Relaxed structures from a DFT study of Mn on Co's site at the prismatic ⟨a⟩ edge dislocation in Co (P63/mmc)

They can include metastable forms and reference structures, such as a clean host or a free molecule. Learned potentials proposed many of the starting structures, and made any amorphous part.

The defect in the dipole's cell (Co647Mn, net moment 1066.1 μB), relaxed in RPBE with the first 420 atoms held:
648
Lattice="34.2018 0 0 1.196 26.1624 0 0 0 8.156" pbc="T T T"
Co 17.907 1.325 0.001
Co 15.282 1.448 0.001
Co 33.582 1.363 0.001
Co 2.027 1.491 0.001
Co 4.681 1.609 0.001
Co 12.645 1.569 0.001
Co 7.336 1.68 0.001
Co 10.004 1.654 0.001
Co 21.863 3.33 0.001
Co 19.279 3.416 0.001
Co 32.184 3.433 0.001
Co 0.604 3.548 0.001
Co 16.681 3.523 0.001
Co 14.055 3.643 0.001
Co 3.256 3.677 0.001
Co 5.948 3.788 0.001
Co 8.689 3.794 0.001
Co 11.393 3.764 0.001
Co 20.625 5.539 0.001
Co 23.17 5.476 0.001
Co 25.712 5.454 0
Co 28.258 5.478 0
Co 30.814 5.542 0
Co 18.069 5.632 0.001
Co 33.387 5.639 0
Co 15.489 5.74 0.001
Co 1.791 5.756 0
Co 4.462 5.893 0
Co 12.86 5.859 0.001
Co 7.307 5.96 0.001
Co 10.089 5.976 0.001
Co 24.451 7.643 0
Co 26.961 7.641 0
Co 21.945 7.691 0.001
Co 29.471 7.686 0
Co 19.448 7.778 0.001
Co 31.973 7.774 0
Co 16.964 7.889 0.001
Co 34.456 7.896 0.001
Co 14.511 8.026 0.001
Co 2.693 8.055 0.001
Co 12.108 8.194 0.001
Co 5.075 8.252 0.001
Co 7.418 8.374 0.002
Co 9.756 8.363 0.001
Co 25.699 9.824 0
Co 28.177 9.848 0
Co 20.755 9.941 0.001
Co 23.222 9.857 0
Co 30.647 9.928 0
Co 33.101 10.05 0.001
Co 18.301 10.056 0.001
Co 1.332 10.203 0.001
Co 15.864 10.191 0.001
Co 13.442 10.341 0.001
Co 3.75 10.373 0.001
Co 6.172 10.517 0.001
Co 11.025 10.488 0.001
Co 8.597 10.565 0.001
Co 19.579 12.227 0.001
Co 17.148 12.363 0.001
Co 34.24 12.359 0.001
Co 2.466 12.515 0.001
Co 14.72 12.501 0.001
Co 4.905 12.645 0.001
Co 12.286 12.629 0.001
Co 7.365 12.718 0.001
Co 9.833 12.71 0.001
Co 18.404 14.535 0.001
Co 1.202 14.665 0.001
Co 15.973 14.668 0.001
Co 3.648 14.791 0.001
Co 13.531 14.785 0.001
Co 6.114 14.875 0.001
Co 8.594 14.902 0.001
Co 11.071 14.87 0.001
Co 17.246 16.829 0.001
Co 2.369 16.935 0.001
Co 14.794 16.94 0.001
Co 4.845 17.024 0.001
Co 12.322 17.026 0.001
Co 7.337 17.072 0.001
Co 9.833 17.072 0.001
Co 16.109 19.079 0.001
Co 3.535 19.158 0.001
Co 6.054 19.223 0.001
Co 8.577 19.248 0.001
Co 11.097 19.229 0.001
Co 13.61 19.169 0.001
Co 4.732 21.344 0.001
Co 14.95 21.284 0.001
Co 7.291 21.399 0.001
Co 9.845 21.406 0.001
Co 12.396 21.365 0.001
Co 3.377 23.429 0.001
Co 16.319 23.366 0.001
Co 5.975 23.517 0.001
Co 11.141 23.542 0.001
Co 13.726 23.47 0.001
Co 8.561 23.56 0.001
Co 17.711 25.425 0.001
Co 1.986 25.481 0.001
Co 15.089 25.548 0.001
Co 4.62 25.599 0.001
Co 12.473 25.646 0.001
Co 7.243 25.683 0.001
Co 9.857 25.705 0.001
Co 16.566 0.744 2.04
Co 0.731 0.806 2.04
Co 3.376 0.924 2.04
Co 13.939 0.867 2.04
Co 6.025 1.021 2.04
Co 8.662 1.047 2.04
Co 11.309 0.97 2.04
Co 20.552 2.698 2.04
Co 30.901 2.732 2.04
Co 17.96 2.802 2.04
Co 33.513 2.845 2.04
Co 15.352 2.922 2.04
Co 1.942 2.969 2.04
Co 12.724 3.042 2.04
Co 4.597 3.087 2.04
Co 10.064 3.137 2.04
Co 7.308 3.195 2.04
Co 21.884 4.802 2.04
Co 24.435 4.759 2.039
Co 26.988 4.764 2.04
Co 29.547 4.817 2.04
Co 19.329 4.884 2.04
Co 32.116 4.905 2.04
Co 0.498 5.011 2.04
Co 16.766 4.986 2.04
Co 3.113 5.12 2.04
Co 14.178 5.092 2.04
Co 5.794 5.2 2.04
Co 8.76 5.176 2.04
Co 11.54 5.184 2.04
Co 23.183 6.936 2.039
Co 25.704 6.915 2.039
Co 28.227 6.94 2.039
Co 20.671 6.998 2.04
Co 30.746 7.003 2.039
Co 18.172 7.089 2.04
Co 33.251 7.098 2.04
Co 1.523 7.213 2.04
Co 15.695 7.195 2.04
Co 3.937 7.349 2.04
Co 13.263 7.314 2.04
Co 10.896 7.438 2.04
Co 6.281 7.463 2.041
Co 8.582 7.479 2.041
Co 21.96 9.141 2.04
Co 24.448 9.093 2.039
Co 26.944 9.091 2.039
Co 29.437 9.137 2.039
Co 19.489 9.227 2.04
Co 31.914 9.225 2.04
Co 17.037 9.339 2.04
Co 34.367 9.346 2.04
Co 2.593 9.495 2.04
Co 14.605 9.47 2.04
Co 12.192 9.616 2.04
Co 5.001 9.655 2.04
Co 9.791 9.741 2.04
Co 7.399 9.761 2.041
Co 20.752 11.383 2.04
Co 18.31 11.501 2.04
Co 33.081 11.494 2.04
Co 1.31 11.644 2.04
Co 15.879 11.634 2.04
Co 3.734 11.798 2.04
Co 13.454 11.774 2.04
Co 6.161 11.919 2.04
Co 11.028 11.897 2.04
Co 8.596 11.958 2.04
Co 17.136 13.806 2.04
Co 14.705 13.942 2.04
Co 2.472 13.952 2.04
Co 4.911 14.076 2.04
Co 7.362 14.142 2.04
Co 9.819 14.136 2.04
Co 12.267 14.062 2.04
Co 15.982 16.112 2.04
Co 3.635 16.233 2.04
Co 13.528 16.227 2.04
Co 6.105 16.314 2.04
Co 8.584 16.34 2.04
Co 11.061 16.309 2.04
Co 14.834 18.39 2.04
Co 4.811 18.475 2.04
Co 7.321 18.523 2.04
Co 9.83 18.522 2.04
Co 12.336 18.475 2.04
Co 16.21 20.536 2.04
Co 3.465 20.619 2.04
Co 13.654 20.628 2.04
Co 6.022 20.685 2.04
Co 8.568 20.71 2.04
Co 11.11 20.689 2.04
Co 4.695 22.818 2.04
Co 12.416 22.836 2.04
Co 14.999 22.752 2.04
Co 7.276 22.873 2.04
Co 9.846 22.879 2.04
Co 16.37 24.843 2.04
Co 3.33 24.912 2.04
Co 5.953 25.005 2.04
Co 8.555 25.049 2.04
Co 11.148 25.03 2.04
Co 13.756 24.95 2.04
Co 17.907 1.325 4.079
Co 15.282 1.448 4.079
Co 33.582 1.363 4.079
Co 2.027 1.491 4.079
Co 4.681 1.609 4.079
Co 12.645 1.569 4.079
Co 7.336 1.68 4.079
Co 10.004 1.654 4.079
Co 21.863 3.33 4.079
Co 19.279 3.416 4.079
Co 32.184 3.433 4.079
Co 0.604 3.548 4.078
Co 16.681 3.523 4.079
Co 14.055 3.643 4.079
Co 3.256 3.677 4.079
Co 5.948 3.788 4.079
Co 8.689 3.794 4.079
Co 11.393 3.764 4.079
Co 20.625 5.539 4.079
Co 23.17 5.476 4.079
Co 25.712 5.454 4.078
Co 28.258 5.478 4.078
Co 30.814 5.542 4.078
Co 18.069 5.632 4.079
Co 33.387 5.639 4.078
Co 15.489 5.74 4.079
Co 1.791 5.756 4.078
Co 4.462 5.893 4.078
Co 12.86 5.859 4.079
Co 7.307 5.96 4.079
Co 10.089 5.976 4.079
Co 24.451 7.643 4.078
Co 26.961 7.641 4.078
Co 21.945 7.691 4.079
Co 29.471 7.686 4.078
Co 19.448 7.778 4.079
Co 31.973 7.774 4.078
Co 16.964 7.889 4.079
Co 34.456 7.897 4.079
Co 14.511 8.026 4.079
Co 2.693 8.055 4.079
Co 12.108 8.194 4.079
Co 5.075 8.252 4.079
Co 7.418 8.374 4.08
Co 9.756 8.363 4.079
Co 25.699 9.824 4.078
Co 28.177 9.848 4.078
Co 20.755 9.941 4.079
Co 23.222 9.857 4.078
Co 30.647 9.928 4.078
Co 33.101 10.05 4.079
Co 18.301 10.056 4.079
Co 1.332 10.203 4.079
Co 15.864 10.191 4.079
Co 13.442 10.341 4.079
Co 3.75 10.373 4.079
Co 6.172 10.517 4.079
Co 11.025 10.488 4.079
Co 8.597 10.565 4.079
Co 19.579 12.227 4.079
Co 17.148 12.363 4.079
Co 34.24 12.359 4.079
Co 2.466 12.515 4.079
Co 14.72 12.501 4.079
Co 4.905 12.645 4.079
Co 12.286 12.629 4.079
Co 7.365 12.718 4.079
Co 9.833 12.71 4.079
Co 18.404 14.535 4.079
Co 1.202 14.665 4.079
Co 15.973 14.668 4.079
Co 3.648 14.791 4.079
Co 13.531 14.785 4.079
Co 6.114 14.875 4.079
Co 8.594 14.902 4.079
Co 11.071 14.87 4.079
Co 17.246 16.829 4.079
Co 2.369 16.935 4.079
Co 14.794 16.94 4.079
Co 4.845 17.024 4.079
Co 12.322 17.026 4.079
Co 7.337 17.072 4.079
Co 9.833 17.072 4.079
Co 16.109 19.079 4.079
Co 3.535 19.158 4.079
Co 6.054 19.223 4.079
Co 8.577 19.248 4.079
Co 11.097 19.229 4.079
Co 13.61 19.169 4.079
Co 4.732 21.344 4.079
Co 14.95 21.284 4.079
Co 7.291 21.399 4.079
Co 9.845 21.406 4.079
Co 12.396 21.365 4.079
Co 3.377 23.429 4.079
Co 16.319 23.366 4.079
Co 5.975 23.517 4.079
Co 11.141 23.542 4.079
Co 13.726 23.47 4.079
Co 8.561 23.56 4.079
Co 17.711 25.425 4.079
Co 1.986 25.481 4.079
Co 15.089 25.548 4.079
Co 4.62 25.599 4.079
Co 12.473 25.646 4.079
Co 7.243 25.683 4.079
Co 9.857 25.705 4.079
Co 16.566 0.744 6.118
Co 0.731 0.806 6.118
Co 3.376 0.924 6.118
Co 13.939 0.867 6.118
Co 6.025 1.021 6.118
Co 8.662 1.047 6.118
Co 11.309 0.97 6.118
Co 20.552 2.698 6.118
Co 30.901 2.732 6.118
Co 17.96 2.802 6.118
Co 33.513 2.845 6.118
Co 15.352 2.922 6.118
Co 1.942 2.969 6.118
Co 12.724 3.042 6.118
Co 4.597 3.087 6.118
Co 10.064 3.137 6.118
Co 7.308 3.195 6.118
Co 21.884 4.802 6.118
Co 24.435 4.759 6.117
Co 26.988 4.764 6.118
Co 29.547 4.817 6.118
Co 19.329 4.884 6.118
Co 32.116 4.905 6.118
Co 0.498 5.011 6.118
Co 16.766 4.986 6.118
Co 3.113 5.12 6.118
Co 14.178 5.092 6.118
Co 5.794 5.2 6.118
Co 8.76 5.176 6.118
Co 11.54 5.184 6.118
Co 23.183 6.936 6.117
Co 25.704 6.915 6.117
Co 28.227 6.94 6.117
Co 20.671 6.998 6.118
Co 30.746 7.003 6.117
Co 18.172 7.089 6.118
Co 33.251 7.098 6.118
Co 1.523 7.213 6.118
Co 15.695 7.195 6.118
Co 3.937 7.349 6.118
Co 13.263 7.314 6.118
Co 10.896 7.438 6.118
Co 6.281 7.463 6.119
Co 8.582 7.479 6.119
Co 21.96 9.141 6.118
Co 24.448 9.093 6.117
Co 26.944 9.091 6.117
Co 29.437 9.137 6.117
Co 19.489 9.227 6.118
Co 31.914 9.225 6.118
Co 17.037 9.339 6.118
Co 34.367 9.346 6.118
Co 2.593 9.495 6.118
Co 14.605 9.47 6.118
Co 12.192 9.616 6.118
Co 5.001 9.655 6.118
Co 9.791 9.741 6.118
Co 7.399 9.761 6.119
Co 20.752 11.383 6.118
Co 18.31 11.501 6.118
Co 33.081 11.494 6.118
Co 1.31 11.644 6.118
Co 15.879 11.634 6.118
Co 3.734 11.798 6.118
Co 13.454 11.774 6.118
Co 6.161 11.919 6.118
Co 11.028 11.897 6.118
Co 8.596 11.958 6.118
Co 17.136 13.806 6.118
Co 14.705 13.942 6.118
Co 2.472 13.952 6.118
Co 4.911 14.076 6.118
Co 7.362 14.142 6.118
Co 9.819 14.136 6.118
Co 12.267 14.062 6.118
Co 15.982 16.112 6.118
Co 3.635 16.233 6.118
Co 13.528 16.227 6.118
Co 6.105 16.314 6.118
Co 8.584 16.34 6.118
Co 11.061 16.309 6.118
Co 14.834 18.39 6.118
Co 4.811 18.475 6.118
Co 7.321 18.523 6.118
Co 9.83 18.522 6.118
Co 12.336 18.475 6.118
Co 16.21 20.536 6.118
Co 3.465 20.619 6.118
Co 13.654 20.628 6.118
Co 6.022 20.685 6.118
Co 8.568 20.71 6.118
Co 11.11 20.689 6.118
Co 4.695 22.818 6.118
Co 12.416 22.836 6.118
Co 14.999 22.752 6.118
Co 7.276 22.873 6.118
Co 9.846 22.879 6.118
Co 16.37 24.843 6.118
Co 3.33 24.912 6.118
Co 5.953 25.005 6.118
Co 8.555 25.049 6.118
Co 11.148 25.03 6.118
Co 13.756 24.95 6.118
Co 23.134 1.129 0.001
Co 25.721 1.101 0.001
Co 28.312 1.141 0.001
Co 20.517 1.225 0
Co 30.946 1.25 0
Co 24.434 3.282 0
Co 27 3.286 0
Co 29.578 3.338 0.001
Co 24.463 12.031 0
Co 26.92 12.021 0
Co 22.016 12.109 0.001
Co 29.372 12.082 0
Co 31.811 12.204 0
Co 25.688 14.208 0
Co 28.124 14.239 0
Co 23.256 14.277 0.001
Co 20.83 14.399 0.001
Co 30.552 14.357 0.001
Co 32.975 14.512 0.001
Co 24.499 16.436 0.002
Co 29.29 16.5 0
Co 22.095 16.561 0.001
Co 19.68 16.7 0.001
Co 31.697 16.66 0
Co 34.122 16.811 0.001
Co 30.365 18.799 0
Co 21.026 18.857 0.002
Co 32.772 18.946 0.002
Co 18.586 18.971 0.001
Co 1.037 19.063 0.001
Co 22.674 20.985 0.001
Co 31.196 21.037 0.002
Co 20.074 21.078 0.001
Co 17.505 21.183 0.001
Co 33.794 21.152 0.001
Co 2.167 21.258 0.001
Co 26.937 22.857 0.021
Co 21.522 23.141 0
Co 32.348 23.198 0
Co 18.913 23.252 0.001
Co 34.971 23.319 0.001
Co 25.618 25.089 -0.001
Co 28.228 25.101 -0.001
Co 22.949 25.211 0.002
Co 30.903 25.239 0.002
Co 20.326 25.311 0.001
Co 33.549 25.359 0.001
Co 24.421 0.444 2.04
Co 21.797 0.53 2.04
Co 27.025 0.458 2.04
Co 19.184 0.626 2.04
Co 29.659 0.566 2.04
Co 32.292 0.682 2.04
Co 23.14 2.62 2.04
Co 25.717 2.596 2.04
Co 28.298 2.637 2.04
Co 23.211 11.298 2.039
Co 25.687 11.263 2.039
Co 28.168 11.287 2.039
Co 30.635 11.367 2.039
Co 26.918 13.445 2.039
Co 21.999 13.544 2.04
Co 24.449 13.458 2.039
Co 29.38 13.511 2.039
Co 31.82 13.642 2.04
Co 19.566 13.67 2.04
Co 34.247 13.799 2.04
Co 25.692 15.602 2.039
Co 28.119 15.639 2.039
Co 23.266 15.692 2.039
Co 20.847 15.834 2.04
Co 30.54 15.782 2.039
Co 18.422 15.979 2.04
Co 32.957 15.953 2.04
Co 1.186 16.107 2.04
Co 24.546 17.823 2.039
Co 26.885 17.762 2.039
Co 29.23 17.899 2.039
Co 22.187 17.989 2.04
Co 19.776 18.145 2.04
Co 31.606 18.1 2.04
Co 17.317 18.277 2.04
Co 34.038 18.26 2.04
Co 2.313 18.385 2.04
Co 24.059 20.192 2.04
Mn 26.946 20.232 2.04
Co 21.375 20.31 2.04
Co 29.852 20.262 2.04
Co 18.771 20.424 2.04
Co 32.507 20.4 2.04
Co 35.102 20.52 2.04
Co 22.835 22.415 2.04
Co 25.476 22.379 2.04
Co 28.396 22.395 2.04
Co 20.2 22.527 2.04
Co 31.044 22.484 2.04
Co 17.591 22.646 2.04
Co 33.682 22.612 2.04
Co 2.096 22.728 2.04
Co 26.926 24.448 2.04
Co 24.25 24.523 2.04
Co 21.615 24.608 2.04
Co 29.603 24.556 2.04
Co 18.988 24.724 2.04
Co 32.254 24.672 2.04
Co 34.898 24.799 2.04
Co 23.134 1.129 4.078
Co 25.721 1.101 4.079
Co 28.312 1.141 4.078
Co 20.517 1.225 4.08
Co 30.946 1.25 4.08
Co 24.434 3.282 4.079
Co 27 3.286 4.079
Co 29.578 3.338 4.079
Co 24.463 12.031 4.079
Co 26.92 12.021 4.078
Co 22.016 12.109 4.079
Co 29.372 12.082 4.079
Co 31.811 12.204 4.079
Co 25.688 14.208 4.079
Co 28.124 14.239 4.079
Co 23.256 14.277 4.078
Co 20.83 14.399 4.079
Co 30.552 14.357 4.078
Co 32.975 14.512 4.079
Co 24.499 16.436 4.077
Co 26.893 16.394 4.082
Co 29.29 16.5 4.079
Co 22.095 16.561 4.079
Co 19.68 16.7 4.079
Co 31.697 16.66 4.079
Co 34.122 16.812 4.079
Co 23.405 18.731 4.081
Co 25.729 18.671 4.088
Co 28.026 18.685 4.085
Co 30.365 18.799 4.079
Co 21.026 18.857 4.078
Co 32.772 18.946 4.078
Co 18.586 18.971 4.079
Co 1.037 19.063 4.079
Co 22.674 20.985 4.079
Co 25.3 20.959 4.094
Co 28.583 20.952 4.097
Co 31.195 21.037 4.078
Co 20.074 21.078 4.079
Co 17.505 21.183 4.079
Co 33.794 21.152 4.079
Co 2.167 21.258 4.079
Co 26.937 22.857 4.059
Co 21.522 23.141 4.08
Co 24.155 23.056 4.083
Co 29.703 23.081 4.083
Co 32.348 23.198 4.08
Co 18.913 23.252 4.079
Co 34.971 23.319 4.079
Co 25.618 25.089 4.08
Co 28.228 25.101 4.08
Co 22.949 25.211 4.078
Co 30.903 25.239 4.078
Co 20.326 25.311 4.079
Co 33.549 25.359 4.079
Co 24.422 0.442 6.118
Co 21.801 0.524 6.118
Co 27.025 0.456 6.118
Co 19.184 0.626 6.118
Co 29.655 0.56 6.118
Co 32.291 0.681 6.118
Co 23.14 2.618 6.118
Co 25.717 2.595 6.118
Co 28.298 2.635 6.118
Co 23.211 11.299 6.117
Co 25.687 11.264 6.117
Co 28.168 11.287 6.117
Co 30.635 11.368 6.117
Co 26.918 13.445 6.117
Co 22 13.544 6.118
Co 24.451 13.46 6.117
Co 29.379 13.514 6.117
Co 31.82 13.642 6.118
Co 19.566 13.67 6.118
Co 34.247 13.798 6.118
Co 25.693 15.606 6.117
Co 28.118 15.642 6.117
Co 23.265 15.69 6.117
Co 20.846 15.834 6.118
Co 30.541 15.781 6.117
Co 18.422 15.979 6.118
Co 32.958 15.952 6.118
Co 1.186 16.107 6.118
Co 24.543 17.814 6.117
Co 26.887 17.805 6.117
Co 29.232 17.898 6.118
Co 22.185 17.988 6.118
Co 19.775 18.144 6.118
Co 31.607 18.1 6.118
Co 17.317 18.277 6.118
Co 34.039 18.26 6.118
Co 2.313 18.385 6.118
Co 24.074 20.178 6.118
Co 21.377 20.309 6.118
Co 26.94 20.256 6.118
Co 29.856 20.251 6.118
Co 18.773 20.424 6.118
Co 32.507 20.4 6.118
Co 35.102 20.52 6.118
Co 22.84 22.41 6.118
Co 25.528 22.357 6.118
Co 28.349 22.368 6.118
Co 20.202 22.527 6.118
Co 31.039 22.481 6.118
Co 17.591 22.646 6.118
Co 33.681 22.612 6.118
Co 2.096 22.728 6.118
Co 26.927 24.438 6.118
Co 24.251 24.517 6.118
Co 21.615 24.607 6.118
Co 29.601 24.55 6.118
Co 18.989 24.724 6.118
Co 32.254 24.672 6.118
Co 34.898 24.799 6.118
Co 25.729 18.672 8.147
Co 28.026 18.685 8.149
Co 25.3 20.959 8.142
Co 28.583 20.952 8.139
Co 26.893 16.394 8.153
Co 23.405 18.731 8.155
Co 24.155 23.056 8.153
Co 29.703 23.081 8.153
